Relaxed point defects in KScTe2 (R-3m)

Each is one defect in a periodic cell, named by the atoms that it adds and removes. Nearby atoms may have rearranged, and its site needn't be the most stable one. Unless it was free, the lattice is the bulk crystal's, which may come from another functional.

Mg in place of one Sc atom (K23MgSc22Te46, charge -1), relaxed in r2SCAN:
92
Lattice="-12.9168 2.4858 -8.124 -10.764 -11.1863 0 -12.9168 4.9717 8.124" pbc="T T T"
Te -25.824 -7.463 -5.679
Te -21.53 -7.461 -5.68
Te -23.677 -3.737 -5.679
Te -19.37 -3.733 -5.681
Te -15.072 -3.723 -5.681
Te -17.219 -0.002 -5.682
Te -12.917 0 -5.679
Sc -27.989 -6.216 -4.063
Sc -23.679 -6.218 -4.058
Sc -19.376 -6.217 -4.063
Sc -15.067 -6.216 -4.06
Sc -25.836 -2.482 -4.061
Sc -21.528 -2.486 -4.06
Sc -17.219 -2.484 -4.063
Sc -12.917 -2.485 -4.063
Sc -19.377 1.248 -4.062
Sc -15.069 1.242 -4.062
Sc -10.763 1.242 -4.061
Sc -6.456 1.238 -4.058
Te -30.128 -4.976 -2.452
Te -27.987 -1.253 -2.453
Te -19.38 -8.695 -2.443
Te -15.075 -8.692 -2.447
Te -25.827 -4.977 -2.445
Te -21.522 -4.98 -2.441
Te -17.226 -4.967 -2.443
Te -12.916 -4.967 -2.442
Te -23.674 -1.257 -2.45
Te -19.369 -1.248 -2.443
Te -15.068 -1.241 -2.441
Te -10.773 -1.24 -2.441
Te -6.47 -1.242 -2.448
Te -21.518 2.478 -2.441
Te -17.212 2.483 -2.441
Te -12.916 2.483 -2.443
K -21.542 -7.466 0.033
K -17.228 -7.461 0.004
K -12.917 -7.463 -0.004
K -8.608 -7.463 -0.004
K -32.287 -3.73 -0.012
K -27.981 -3.731 0.001
K -23.68 -3.728 0.011
K -19.383 -3.731 0.008
K -15.072 -3.725 0.004
K -10.76 -3.724 0.007
K -6.451 -3.727 -0.005
K -30.131 -0.001 -0.008
K -25.833 -0.004 -0.009
K -21.532 0.001 0.001
K -17.227 -0.002 0.013
K -12.92 0.014 0.032
K -8.61 -0.003 0.008
K -4.308 0.001 -0.007
K -27.972 3.737 -0.031
K -23.693 3.737 -0.031
K -19.375 3.728 0
K -15.057 3.72 0.031
Te -23.683 -6.181 2.439
Te -19.371 -6.216 2.442
Te -15.066 -6.22 2.438
Te -30.14 -2.484 2.444
Te -21.527 -2.478 2.45
Te -17.225 -2.493 2.446
Te -12.916 -2.498 2.44
Te -15.102 1.226 2.439
Te -10.734 1.221 2.439
Te -6.45 1.24 2.45
Te -23.687 1.25 2.444
Te -21.535 4.975 2.443
Te -17.233 4.977 2.445
Te -25.841 -2.475 2.452
Te -8.602 -2.497 2.451
Te -19.384 1.248 2.451
Sc -25.816 -5.002 4.062
Sc -21.543 -5.002 4.062
Sc -17.227 -4.973 4.061
Sc -23.678 -1.247 4.058
Sc -19.37 -1.244 4.061
Sc -15.055 -1.216 4.06
Sc -10.781 -1.216 4.063
Sc -21.526 2.486 4.062
Sc -17.189 2.484 4.063
Mg -12.92 2.48 4.061
Sc -8.647 2.486 4.064
Te -23.679 -3.716 5.683
Te -19.371 -3.724 5.676
Te -21.532 0.002 5.683
Te -17.226 -0.003 5.682
Te -12.917 -0.036 5.684
Te -15.101 3.748 5.687
Te -10.734 3.746 5.687
K -12.916 4.957 8.092
